Relaxed structures from a DFT study of the C vacancy at the Si core of the basal 90° Shockley partial in SiC (P63mc)

They can include metastable forms and reference structures, such as a clean host or a free molecule. Learned potentials proposed many of the starting structures, and made any amorphous part.

The defect in the dipole's cell (C447Si448), relaxed in r2SCAN:
895
Lattice="19.5527 -20.1928 -1.5565 17.7566 20.1928 1.5522 0 0 12.3107" pbc="T T T"
Si 8.972 -2.387 -0.184
C 8.887 -5.505 -0.062
C 17.582 -17.96 -0.009
Si 19.373 -17.34 -0.006
C 19.458 -15.447 -0.008
Si 15.95 -14.782 -0.006
Si 21.246 -14.824 -0.011
C 15.976 -12.895 -0.008
C 21.285 -12.922 -0.014
Si 14.21 -12.268 -0.008
Si 19.514 -12.287 -0.012
Si 24.853 -12.312 -0.023
C 14.205 -10.396 -0.01
C 19.52 -10.395 -0.012
C 24.863 -10.401 -0.02
Si 12.429 -9.788 -0.011
Si 17.742 -9.763 -0.011
Si 23.078 -9.763 -0.017
Si 28.431 -9.76 -0.023
C 12.409 -7.915 -0.017
C 17.717 -7.871 -0.011
C 23.064 -7.858 -0.016
C 28.436 -7.83 -0.021
Si 8.881 -7.355 -0.033
Si 14.168 -7.28 -0.011
Si 19.485 -7.242 -0.012
Si 24.842 -7.218 -0.02
Si 30.224 -7.191 -0.022
C 14.126 -5.404 -0.008
C 19.43 -5.353 -0.011
C 24.802 -5.32 -0.02
C 30.241 -5.263 -0.024
Si 10.641 -4.887 -0.018
Si 5.405 -4.814 -0.02
Si 15.871 -4.747 -0.007
Si 21.194 -4.711 -0.016
Si 26.585 -4.674 -0.022
Si 32.063 -4.67 -0.017
C 10.65 -3.056 -0.008
C 5.487 -2.928 -0.018
C 15.771 -2.856 0
C 21.08 -2.816 -0.018
C 26.486 -2.797 -0.029
C 32.134 -2.76 -0.018
Si 13.987 -2.253 0.003
Si 3.787 -2.239 0.011
Si 19.264 -2.2 -0.008
Si 24.629 -2.151 -0.018
Si 30.335 -2.072 -0.03
C 13.786 -0.365 0.027
C 19.062 -0.315 -0.002
C 24.306 -0.272 -0.02
C 36.006 -0.3 -0.001
C 4.053 -0.347 0.072
Si 5.931 0.242 0.123
Si 11.992 0.23 0.071
Si 27.36 0.218 0.469
Si 9.405 0.204 1.202
C 8.069 -3.029 1.363
Si 27.519 -2.078 1.389
C 8.969 2.096 1.413
C 20.233 -17.979 1.535
C 22.122 -15.466 1.529
C 16.813 -15.425 1.532
Si 23.922 -14.852 1.521
Si 18.59 -14.804 1.53
C 13.332 -12.869 1.534
C 18.626 -12.909 1.528
C 23.954 -12.94 1.519
Si 16.861 -12.275 1.529
Si 22.179 -12.297 1.524
C 11.549 -10.407 1.53
C 16.86 -10.393 1.528
C 22.189 -10.397 1.525
C 27.538 -10.408 1.515
Si 9.771 -9.809 1.527
Si 15.084 -9.772 1.529
Si 20.406 -9.763 1.527
Si 25.758 -9.757 1.519
C 9.762 -7.944 1.514
C 15.06 -7.89 1.527
C 20.386 -7.864 1.527
C 25.756 -7.836 1.519
Si 11.527 -7.324 1.528
Si 16.821 -7.255 1.529
Si 22.161 -7.231 1.523
Si 27.541 -7.187 1.52
C 6.254 -5.458 1.517
C 11.506 -5.463 1.53
C 16.768 -5.37 1.531
C 22.109 -5.337 1.524
C 27.536 -5.266 1.516
Si 8.026 -4.878 1.458
Si 13.239 -4.786 1.53
Si 18.523 -4.726 1.529
Si 23.881 -4.686 1.519
Si 29.345 -4.613 1.519
C 2.884 -2.872 1.542
C 13.165 -2.895 1.542
C 18.41 -2.833 1.532
C 23.766 -2.792 1.519
C 29.379 -2.672 1.515
Si 6.37 -2.36 1.527
Si 11.394 -2.31 1.526
Si 16.608 -2.216 1.54
Si 21.934 -2.182 1.526
Si 33.1 -2.16 1.525
C 21.704 -0.299 1.53
C 33.353 -0.27 1.508
Si 19.903 0.325 1.539
Si 35.157 0.342 1.528
Si 25.162 0.486 1.47
C 14.386 2.179 1.55
C 19.735 2.217 1.544
Si 5.183 2.796 1.544
Si 10.755 2.758 1.515
Si 16.159 2.822 1.546
Si 21.482 2.859 1.544
C 5.25 4.697 1.534
C 10.69 4.661 1.529
C 16.071 4.713 1.543
C 21.404 4.744 1.549
Si 7.058 5.308 1.506
Si 12.472 5.318 1.538
Si 17.842 5.354 1.545
C 7.078 7.229 1.523
C 12.445 7.229 1.539
C 17.8 7.25 1.545
C 28.429 7.323 1.549
Si 10.655 7.857 1.534
Si 16.014 7.872 1.543
Si 21.346 7.882 1.548
C 10.657 9.776 1.536
C 16.006 9.767 1.542
C 21.33 9.761 1.544
C 26.644 9.773 1.542
Si 14.227 10.407 1.54
Si 19.558 10.394 1.544
Si 24.867 10.379 1.543
C 24.864 12.247 1.537
C 14.246 12.315 1.542
C 19.57 12.286 1.544
Si 16.036 12.934 1.544
Si 21.346 12.896 1.543
C 16.088 14.829 1.547
C 21.386 14.779 1.543
Si 17.886 15.451 1.548
C 11.155 -0.42 1.593
C 1.342 -0.316 1.552
C 16.395 -0.33 1.558
Si 3.151 0.302 1.569
Si 14.572 0.286 1.583
Si 29.852 0.51 1.603
C 3.354 2.194 1.552
C 24.962 2.338 1.562
C 30.113 2.36 1.587
Si 26.709 2.948 1.609
Si 31.881 2.924 1.559
C 26.683 4.817 1.576
C 31.935 4.802 1.553
Si 23.157 5.392 1.556
Si 28.434 5.459 1.556
C 23.123 7.273 1.552
Si 26.654 7.911 1.553
C 17.997 17.348 1.556
Si 16.247 17.999 1.553
C 6.743 -0.524 1.759
C 8.276 -0.527 2.471
Si 8.806 -2.358 2.906
Si 8.88 -7.342 3.048
C 8.875 -5.481 3.021
Si 26.613 -4.601 3.037
C 26.556 -2.638 3.007
Si 24.664 -2.122 3.032
C 24.396 -0.246 3.021
C 30.805 -0.219 3.028
Si 7.943 2.719 2.971
C 7.956 4.642 3.024
C 17.58 -17.96 3.072
Si 19.371 -17.339 3.073
C 19.456 -15.446 3.069
Si 15.958 -14.773 3.073
Si 21.244 -14.822 3.067
C 15.981 -12.89 3.07
C 21.283 -12.921 3.064
Si 14.213 -12.269 3.074
Si 19.513 -12.286 3.067
Si 24.855 -12.312 3.055
C 14.207 -10.398 3.071
C 19.519 -10.395 3.067
C 24.865 -10.4 3.058
Si 12.431 -9.792 3.068
Si 17.741 -9.764 3.068
Si 23.083 -9.757 3.061
Si 28.431 -9.756 3.056
C 12.416 -7.924 3.062
C 17.716 -7.872 3.068
C 23.073 -7.845 3.062
C 28.436 -7.825 3.06
Si 14.171 -7.281 3.065
Si 19.485 -7.242 3.067
Si 24.856 -7.198 3.058
Si 30.225 -7.189 3.061
C 14.13 -5.404 3.065
C 19.429 -5.353 3.068
C 24.827 -5.284 3.055
C 30.243 -5.262 3.063
Si 5.406 -4.82 3.066
Si 10.615 -4.831 3.051
Si 15.871 -4.745 3.07
Si 21.194 -4.711 3.064
Si 32.071 -4.679 3.064
C 5.493 -2.942 3.074
C 10.572 -2.936 3.057
C 15.768 -2.852 3.077
C 21.076 -2.819 3.065
C 32.152 -2.782 3.068
Si 3.781 -2.249 3.081
Si 13.978 -2.246 3.085
Si 19.261 -2.2 3.071
Si 30.373 -2.076 3.058
C 3.971 -0.351 3.111
C 13.7 -0.364 3.14
C 19.051 -0.316 3.072
C 35.997 -0.298 3.077
Si 5.765 0.239 3.147
Si 0.502 0.323 3.095
Si 17.251 0.311 3.085
Si 22.556 0.354 3.053
Si 32.559 0.376 3.055
C 6.069 2.13 3.067
C 11.665 2.121 3.086
C 17.076 2.205 3.082
C 22.37 2.242 3.083
C 32.721 2.269 3.087
Si 2.489 2.83 3.094
Si 13.456 2.784 3.09
Si 18.833 2.841 3.08
Si 24.096 2.91 3.102
Si 34.494 2.879 3.083
Si 29.3 3.047 3.121
C 13.38 4.683 3.08
C 18.746 4.729 3.083
C 24.044 4.785 3.102
C 29.312 4.884 3.101
Si 9.761 5.281 3.063
Si 15.16 5.337 3.083
Si 20.507 5.37 3.086
Si 25.795 5.43 3.11
Si 31.083 5.455 3.092
C 9.759 7.21 3.071
C 15.123 7.241 3.082
C 20.466 7.259 3.086
C 25.776 7.301 3.094
Si 7.978 7.864 3.065
Si 13.334 7.864 3.079
Si 18.686 7.877 3.083
Si 23.999 7.896 3.089
Si 29.313 7.923 3.089
C 13.33 9.773 3.079
C 18.672 9.764 3.082
C 23.984 9.764 3.083
Si 11.55 10.426 3.075
Si 16.898 10.401 3.081
Si 22.212 10.386 3.083
C 16.916 12.3 3.081
C 22.215 12.267 3.081
C 11.562 12.354 3.076
Si 18.697 12.918 3.083
Si 23.988 12.866 3.075
Si 13.36 12.962 3.077
C 18.749 14.808 3.086
C 13.399 14.865 3.078
Si 20.535 15.426 3.085
Si 15.212 15.474 3.084
C 15.314 17.373 3.087
Si 18.906 17.98 3.095
Si 11.821 0.221 3.187
C 27.557 2.426 3.188
Si 27.95 0.644 3.469
Si 8.338 0.213 4.293
C 8.055 -3.008 4.497
Si 30.004 0.561 4.516
C 8.797 2.082 4.502
C 20.233 -17.978 4.61
Si 22.039 -17.359 4.612
C 22.122 -15.464 4.604
C 16.81 -15.43 4.611
Si 18.588 -14.807 4.61
Si 23.921 -14.85 4.596
C 13.326 -12.882 4.612
C 18.625 -12.911 4.607
C 23.954 -12.939 4.594
Si 16.859 -12.277 4.61
Si 22.179 -12.295 4.6
C 11.55 -10.407 4.609
C 16.86 -10.394 4.608
C 22.19 -10.394 4.601
C 27.537 -10.408 4.591
Si 9.771 -9.81 4.603
Si 15.084 -9.77 4.608
Si 20.408 -9.76 4.604
Si 25.759 -9.752 4.596
C 9.763 -7.947 4.587
C 15.06 -7.887 4.606
C 20.39 -7.86 4.604
C 25.757 -7.827 4.597
Si 11.526 -7.322 4.592
Si 16.821 -7.254 4.607
Si 22.166 -7.224 4.602
Si 27.538 -7.169 4.595
C 6.254 -5.464 4.598
C 11.504 -5.458 4.583
C 16.768 -5.369 4.608
C 22.12 -5.327 4.601
C 27.525 -5.227 4.595
Si 8.018 -4.87 4.558
Si 13.245 -4.797 4.604
Si 18.522 -4.726 4.607
Si 23.897 -4.67 4.595
Si 29.329 -4.588 4.595
C 2.886 -2.866 4.621
C 13.179 -2.916 4.613
C 18.409 -2.833 4.611
C 23.802 -2.771 4.589
C 29.326 -2.611 4.593
Si 11.413 -2.364 4.627
Si 6.373 -2.3 4.609
Si 16.61 -2.216 4.616
Si 21.945 -2.176 4.598
Si 33.114 -2.165 4.602
Si 27.382 -2.039 4.619
C 1.357 -0.317 4.643
C 16.408 -0.33 4.624
C 21.694 -0.296 4.582
C 33.355 -0.274 4.61
Si 14.598 0.288 4.641
Si 19.895 0.326 4.603
Si 35.157 0.342 4.62
Si 25.128 0.386 4.605
C 3.369 2.188 4.636
C 14.402 2.182 4.623
C 19.729 2.218 4.618
C 24.972 2.283 4.642
C 30.161 2.413 4.641
Si 10.685 2.686 4.598
Si 5.203 2.781 4.628
Si 16.166 2.825 4.622
Si 21.473 2.861 4.619
Si 31.909 2.951 4.631
C 10.657 4.621 4.609
C 5.258 4.687 4.614
C 16.076 4.715 4.62
C 21.401 4.746 4.625
C 31.951 4.822 4.628
Si 7.065 5.295 4.586
Si 12.455 5.298 4.615
Si 17.845 5.356 4.622
Si 23.151 5.406 4.631
Si 28.43 5.462 4.647
C 7.081 7.222 4.6
C 12.436 7.219 4.616
C 17.802 7.251 4.622
C 23.12 7.282 4.628
C 28.428 7.325 4.633
Si 10.653 7.858 4.611
Si 16.015 7.872 4.62
Si 21.344 7.885 4.625
Si 26.652 7.912 4.633
C 10.656 9.778 4.612
C 16.006 9.768 4.619
C 21.328 9.763 4.622
C 26.642 9.772 4.62
Si 14.228 10.41 4.616
Si 19.557 10.395 4.622
Si 24.867 10.381 4.621
C 14.246 12.319 4.616
C 19.569 12.285 4.622
C 24.865 12.252 4.614
Si 16.036 12.934 4.619
Si 21.344 12.896 4.621
C 16.088 14.83 4.621
C 21.385 14.777 4.622
Si 17.886 15.453 4.625
C 17.996 17.351 4.632
Si 16.245 17.999 4.628
C 6.592 -0.404 4.688
Si 3.178 0.297 4.668
Si 26.676 2.988 4.7
C 26.667 4.844 4.666
C 11.025 -0.533 4.837
C 26.91 -0.211 4.771
C 9.482 -0.555 5.513
Si 8.972 -2.387 5.971
C 17.584 -17.962 6.148
Si 19.374 -17.341 6.15
C 19.458 -15.448 6.147
Si 15.943 -14.791 6.149
Si 21.246 -14.823 6.144
C 15.972 -12.901 6.147
C 21.285 -12.921 6.141
Si 14.208 -12.271 6.149
Si 19.514 -12.287 6.144
Si 24.853 -12.31 6.131
C 14.205 -10.398 6.146
C 19.52 -10.395 6.143
C 24.864 -10.398 6.134
Si 12.429 -9.788 6.146
Si 17.742 -9.763 6.145
Si 23.083 -9.756 6.139
Si 28.431 -9.757 6.129
C 12.409 -7.915 6.139
C 17.718 -7.871 6.145
C 23.073 -7.845 6.14
C 28.437 -7.826 6.129
Si 8.88 -7.355 6.123
Si 14.168 -7.28 6.145
Si 19.487 -7.24 6.144
Si 24.855 -7.198 6.137
Si 30.229 -7.199 6.126
C 8.887 -5.506 6.094
C 14.126 -5.403 6.147
C 19.432 -5.351 6.144
C 24.825 -5.286 6.138
C 30.253 -5.281 6.119
Si 10.641 -4.887 6.138
Si 5.405 -4.814 6.135
Si 15.871 -4.746 6.148
Si 21.196 -4.708 6.14
Si 32.074 -4.683 6.136
C 10.65 -3.056 6.147
C 5.487 -2.928 6.137
C 21.081 -2.813 6.139
C 32.157 -2.778 6.134
Si 19.263 -2.198 6.148
Si 30.371 -2.1 6.121
C 24.242 -0.265 6.105
C 30.661 -0.21 6.104
Si 22.496 0.346 6.131
Si 32.506 0.378 6.137
C 11.692 2.123 6.142
Si 7.954 2.723 6.09
C 7.96 4.646 6.124
Si 9.761 5.284 6.143
C 9.76 7.213 6.148
Si 7.978 7.864 6.142
C 11.568 12.343 6.149
Si 26.613 -4.611 6.158
C 15.771 -2.855 6.155
C 26.562 -2.675 6.197
Si 13.987 -2.253 6.158
Si 3.786 -2.239 6.167
Si 24.641 -2.119 6.152
C 13.786 -0.365 6.183
C 4.052 -0.347 6.228
C 19.058 -0.313 6.154
C 36.007 -0.301 6.153
Si 11.992 0.23 6.227
Si 0.497 0.323 6.17
Si 17.245 0.311 6.167
C 6.1 2.139 6.184
C 17.074 2.204 6.164
C 22.355 2.242 6.156
C 32.709 2.263 6.166
C 27.525 2.361 6.242
Si 13.469 2.796 6.153
Si 18.833 2.839 6.161
Si 24.075 2.928 6.163
Si 34.489 2.873 6.165
Si 29.277 2.959 6.191
C 13.385 4.69 6.155
C 18.747 4.727 6.162
C 24.035 4.797 6.168
C 29.299 4.829 6.18
Si 15.164 5.34 6.157
Si 20.508 5.369 6.165
Si 25.786 5.444 6.195
Si 31.069 5.433 6.168
C 15.125 7.242 6.158
C 20.467 7.258 6.164
C 25.771 7.31 6.177
Si 13.335 7.863 6.154
Si 18.686 7.877 6.162
Si 23.996 7.898 6.169
Si 29.313 7.925 6.168
C 13.332 9.771 6.154
C 18.672 9.764 6.161
C 23.983 9.766 6.161
Si 11.553 10.422 6.15
Si 16.898 10.401 6.159
Si 22.211 10.387 6.161
C 16.915 12.3 6.159
C 22.215 12.267 6.159
Si 18.697 12.919 6.16
Si 23.989 12.863 6.155
Si 13.363 12.957 6.155
C 18.748 14.809 6.163
C 13.406 14.858 6.156
Si 20.535 15.429 6.163
Si 15.216 15.472 6.16
C 15.323 17.37 6.165
Si 18.908 17.98 6.175
Si 5.931 0.242 6.279
Si 27.183 0.545 6.519
Si 9.405 0.204 7.357
C 8.069 -3.029 7.519
Si 8.026 -4.879 7.614
Si 25.086 0.525 7.564
C 8.97 2.096 7.568
C 20.233 -17.979 7.692
C 22.122 -15.467 7.684
C 16.81 -15.429 7.687
Si 23.922 -14.852 7.675
Si 18.587 -14.806 7.684
C 13.328 -12.88 7.688
C 18.625 -12.911 7.682
C 23.954 -12.94 7.673
Si 16.858 -12.278 7.684
Si 22.179 -12.296 7.678
C 11.549 -10.41 7.687
C 16.86 -10.395 7.683
C 22.19 -10.396 7.678
C 27.539 -10.409 7.669
Si 9.772 -9.81 7.684
Si 15.084 -9.773 7.685
Si 20.407 -9.762 7.681
Si 25.759 -9.756 7.673
C 9.763 -7.944 7.67
C 15.061 -7.891 7.682
C 20.388 -7.862 7.682
C 25.758 -7.834 7.674
Si 11.527 -7.324 7.684
Si 16.821 -7.254 7.684
Si 22.163 -7.227 7.679
Si 27.545 -7.189 7.673
C 6.253 -5.459 7.672
C 11.506 -5.463 7.686
C 16.768 -5.37 7.686
C 22.113 -5.333 7.679
C 27.551 -5.27 7.674
Si 13.238 -4.785 7.685
Si 18.522 -4.725 7.684
Si 23.886 -4.679 7.675
Si 29.378 -4.653 7.674
C 2.883 -2.872 7.697
C 13.165 -2.895 7.697
C 18.409 -2.832 7.687
C 23.77 -2.786 7.675
C 29.45 -2.757 7.675
Si 6.369 -2.36 7.682
Si 11.394 -2.31 7.682
Si 16.608 -2.216 7.696
Si 21.936 -2.178 7.681
Si 33.11 -2.169 7.682
Si 27.655 -2.095 7.726
C 11.155 -0.42 7.748
C 1.34 -0.317 7.709
C 16.396 -0.33 7.716
C 21.698 -0.296 7.688
C 33.361 -0.276 7.668
Si 3.15 0.302 7.725
Si 14.573 0.286 7.739
Si 19.9 0.326 7.697
Si 35.161 0.34 7.686
Si 29.93 0.4 7.695
C 3.354 2.193 7.707
C 14.387 2.179 7.706
C 19.733 2.218 7.7
C 30.091 2.293 7.726
C 24.922 2.377 7.714
Si 5.183 2.796 7.7
Si 10.755 2.758 7.67
Si 16.16 2.822 7.702
Si 21.479 2.86 7.701
Si 31.864 2.9 7.708
C 5.251 4.697 7.689
C 10.69 4.662 7.684
C 16.072 4.713 7.699
C 21.404 4.744 7.707
C 26.672 4.842 7.742
C 31.926 4.785 7.705
Si 7.058 5.308 7.662
Si 12.472 5.318 7.693
Si 17.844 5.354 7.7
Si 23.155 5.396 7.716
Si 28.431 5.46 7.715
C 7.078 7.23 7.677
C 12.445 7.23 7.694
C 17.801 7.25 7.7
C 23.123 7.276 7.71
C 28.429 7.323 7.706
Si 10.655 7.858 7.689
Si 16.015 7.871 7.698
Si 21.345 7.883 7.704
Si 26.653 7.911 7.714
C 10.657 9.778 7.69
C 16.006 9.767 7.697
C 21.329 9.761 7.7
C 26.643 9.772 7.7
Si 14.228 10.407 7.695
Si 19.558 10.394 7.7
Si 24.867 10.378 7.7
C 24.864 12.247 7.693
C 14.246 12.315 7.695
C 19.569 12.286 7.699
Si 16.036 12.933 7.698
Si 21.345 12.896 7.698
C 16.088 14.828 7.7
C 21.385 14.779 7.699
Si 17.886 15.451 7.703
C 17.997 17.348 7.71
Si 16.248 17.997 7.706
Si 26.672 2.986 7.775
C 6.743 -0.524 7.914
C 28.162 -0.242 7.883
C 8.276 -0.527 8.626
Si 8.805 -2.358 9.061
Si 7.943 2.719 9.126
C 17.575 -17.96 9.227
Si 19.368 -17.34 9.228
C 19.455 -15.447 9.224
Si 15.954 -14.777 9.227
Si 21.243 -14.823 9.221
C 15.979 -12.893 9.225
C 21.283 -12.921 9.217
Si 14.21 -12.274 9.227
Si 19.512 -12.287 9.221
Si 24.855 -12.314 9.209
C 14.207 -10.401 9.225
C 19.519 -10.396 9.22
C 24.865 -10.403 9.212
Si 12.431 -9.794 9.223
Si 17.741 -9.765 9.222
Si 23.082 -9.76 9.216
Si 28.432 -9.762 9.209
C 12.416 -7.925 9.217
C 17.716 -7.873 9.222
C 23.071 -7.85 9.217
C 28.439 -7.837 9.211
Si 8.88 -7.342 9.203
Si 14.171 -7.282 9.22
Si 19.485 -7.242 9.221
Si 24.853 -7.206 9.213
Si 30.229 -7.203 9.22
C 8.875 -5.481 9.177
C 14.129 -5.405 9.22
C 19.429 -5.353 9.222
C 24.822 -5.298 9.21
C 30.255 -5.286 9.227
Si 5.406 -4.82 9.221
Si 10.615 -4.831 9.206
Si 15.87 -4.745 9.225
Si 21.192 -4.711 9.218
Si 32.079 -4.691 9.223
Si 26.612 -4.634 9.199
C 5.492 -2.942 9.229
C 10.572 -2.936 9.212
C 15.768 -2.852 9.232
C 21.073 -2.818 9.218
C 32.172 -2.796 9.231
C 26.559 -2.708 9.177
Si 3.781 -2.249 9.236
Si 13.978 -2.246 9.241
Si 19.261 -2.2 9.227
Si 24.675 -2.128 9.182
Si 30.4 -2.109 9.221
C 19.057 -0.316 9.233
C 35.993 -0.299 9.239
C 24.414 -0.245 9.161
C 30.814 -0.245 9.191
Si 17.254 0.311 9.244
Si 22.567 0.353 9.207
Si 32.558 0.367 9.219
C 6.069 2.13 9.222
C 11.665 2.121 9.241
C 17.078 2.205 9.239
C 22.367 2.24 9.243
C 32.714 2.26 9.24
Si 2.489 2.83 9.249
Si 13.457 2.784 9.245
Si 18.834 2.841 9.238
Si 34.488 2.875 9.237
C 7.956 4.642 9.179
C 13.38 4.683 9.235
C 18.747 4.728 9.24
C 29.305 4.85 9.247
Si 9.761 5.281 9.218
Si 15.161 5.336 9.238
Si 20.508 5.368 9.244
Si 31.074 5.439 9.244
C 9.759 7.21 9.226
C 15.124 7.241 9.237
C 20.466 7.258 9.242
Si 7.979 7.863 9.219
Si 13.334 7.864 9.235
Si 18.686 7.876 9.239
Si 23.999 7.893 9.25
Si 29.312 7.918 9.245
C 13.331 9.771 9.234
C 18.672 9.764 9.238
C 23.985 9.762 9.24
Si 11.552 10.423 9.23
Si 16.898 10.401 9.237
Si 22.212 10.385 9.239
C 11.564 12.348 9.23
C 16.915 12.3 9.237
C 22.215 12.266 9.237
Si 18.696 12.918 9.239
Si 23.988 12.865 9.231
Si 13.362 12.956 9.233
C 18.748 14.808 9.241
C 13.404 14.857 9.234
Si 20.534 15.426 9.24
Si 15.215 15.471 9.239
C 15.321 17.369 9.243
C 3.97 -0.351 9.266
C 13.701 -0.364 9.296
Si 5.764 0.239 9.302
Si 11.822 0.221 9.343
Si 0.5 0.322 9.253
C 27.538 2.361 9.316
Si 24.087 2.917 9.269
Si 29.282 2.998 9.261
C 24.041 4.789 9.267
Si 25.795 5.422 9.283
C 25.776 7.295 9.259
Si 18.905 17.98 9.251
Si 27.872 0.544 9.602
Si 8.338 0.213 10.448
Si 29.958 0.553 10.647
C 23.954 -12.94 10.749
C 27.538 -10.411 10.747
C 9.764 -7.947 10.742
Si 11.526 -7.322 10.747
Si 27.541 -7.191 10.747
C 11.504 -5.458 10.739
C 27.528 -5.269 10.746
Si 8.018 -4.869 10.713
Si 23.89 -4.682 10.747
Si 29.326 -4.603 10.749
C 8.055 -3.008 10.652
C 23.789 -2.778 10.732
C 29.316 -2.63 10.746
Si 21.944 -2.18 10.75
C 21.721 -0.298 10.748
C 8.797 2.082 10.657
Si 7.065 5.294 10.741
C 20.232 -17.977 10.765
Si 22.039 -17.359 10.767
C 22.121 -15.465 10.759
C 16.809 -15.428 10.766
Si 23.921 -14.85 10.751
Si 18.588 -14.807 10.764
C 13.325 -12.885 10.767
C 18.625 -12.911 10.761
Si 16.86 -12.276 10.763
Si 22.178 -12.298 10.755
C 11.55 -10.41 10.762
C 16.86 -10.394 10.762
C 22.188 -10.399 10.755
Si 9.773 -9.81 10.758
Si 15.084 -9.771 10.762
Si 20.407 -9.763 10.759
Si 25.758 -9.759 10.751
C 15.06 -7.888 10.76
C 20.387 -7.863 10.759
C 25.755 -7.839 10.752
Si 16.821 -7.254 10.761
Si 22.162 -7.229 10.756
C 6.254 -5.465 10.753
C 16.767 -5.37 10.763
C 22.114 -5.333 10.755
Si 13.245 -4.797 10.759
Si 18.521 -4.727 10.762
C 2.886 -2.866 10.777
C 13.179 -2.917 10.768
C 18.408 -2.834 10.766
Si 11.413 -2.364 10.782
Si 6.373 -2.3 10.765
Si 16.61 -2.217 10.771
Si 33.111 -2.165 10.767
Si 27.351 -2.099 10.768
C 6.593 -0.404 10.843
C 1.357 -0.317 10.799
C 16.408 -0.33 10.78
C 33.34 -0.272 10.781
Si 3.178 0.297 10.823
Si 14.598 0.288 10.796
Si 19.909 0.325 10.765
Si 35.149 0.342 10.782
Si 25.151 0.369 10.763
C 3.369 2.188 10.791
C 14.402 2.181 10.779
C 19.733 2.217 10.777
C 24.976 2.263 10.798
C 30.15 2.398 10.787
Si 10.685 2.686 10.753
Si 5.203 2.781 10.783
Si 16.167 2.825 10.777
Si 21.478 2.857 10.781
Si 31.897 2.944 10.78
C 10.657 4.621 10.764
C 5.258 4.687 10.769
C 16.076 4.715 10.776
C 21.402 4.743 10.784
C 26.682 4.791 10.83
C 31.946 4.815 10.781
Si 12.455 5.298 10.771
Si 17.845 5.355 10.778
Si 23.152 5.402 10.795
Si 28.432 5.44 10.798
C 7.081 7.222 10.755
C 12.437 7.218 10.771
C 17.801 7.251 10.778
C 23.119 7.279 10.788
C 28.428 7.31 10.785
Si 10.654 7.857 10.766
Si 16.015 7.872 10.775
Si 21.344 7.884 10.782
Si 26.655 7.908 10.791
C 10.658 9.776 10.768
C 16.006 9.768 10.775
C 21.328 9.762 10.778
C 26.644 9.769 10.777
Si 14.228 10.409 10.773
Si 19.557 10.394 10.777
Si 24.869 10.379 10.776
C 14.245 12.318 10.774
C 19.569 12.285 10.777
C 24.865 12.251 10.769
Si 16.036 12.934 10.776
Si 21.344 12.895 10.776
C 16.088 14.829 10.779
C 21.385 14.777 10.777
Si 17.885 15.452 10.781
C 17.996 17.351 10.789
Si 16.244 17.998 10.787
C 26.888 -0.278 10.929
Si 26.7 2.906 10.871
C 11.024 -0.533 10.992
C 9.482 -0.555 11.669
Si 7.954 2.723 12.245
C 30.578 -0.179 12.287
Si 0.496 0.324 12.325
Si 17.246 0.311 12.321
Si 22.532 0.343 12.301
Si 32.472 0.39 12.305
C 6.1 2.139 12.339
C 11.691 2.122 12.297
C 17.075 2.204 12.319
C 22.369 2.236 12.318
C 32.699 2.27 12.323
Si 13.468 2.796 12.308
Si 18.834 2.838 12.317
Si 24.096 2.906 12.324
Si 29.283 2.944 12.348
Si 34.484 2.874 12.319
C 7.96 4.645 12.279
C 13.385 4.69 12.31
C 18.746 4.727 12.318
C 24.043 4.781 12.327
C 29.299 4.819 12.334
Si 9.761 5.284 12.298
Si 15.163 5.34 12.312
Si 20.507 5.368 12.321
Si 25.796 5.422 12.348
Si 31.07 5.429 12.323
C 9.76 7.212 12.304
C 15.125 7.242 12.313
C 20.466 7.257 12.32
C 25.775 7.295 12.329
Si 7.979 7.863 12.297
Si 13.335 7.863 12.309
Si 18.685 7.876 12.317
Si 23.999 7.893 12.324
Si 29.312 7.92 12.32
C 13.332 9.77 12.31
C 18.672 9.764 12.316
C 23.985 9.762 12.316
Si 11.552 10.421 12.309
Si 16.898 10.401 12.314
Si 22.212 10.385 12.316
C 11.567 12.342 12.313
C 16.915 12.3 12.315
C 22.216 12.266 12.314
Si 18.697 12.918 12.316
Si 23.989 12.862 12.31
Si 13.362 12.957 12.315
C 18.748 14.809 12.319
C 13.406 14.858 12.32
Si 20.535 15.429 12.319
Si 15.215 15.472 12.32
C 15.321 17.371 12.326
Si 18.908 17.98 12.331
C 27.571 2.225 12.434
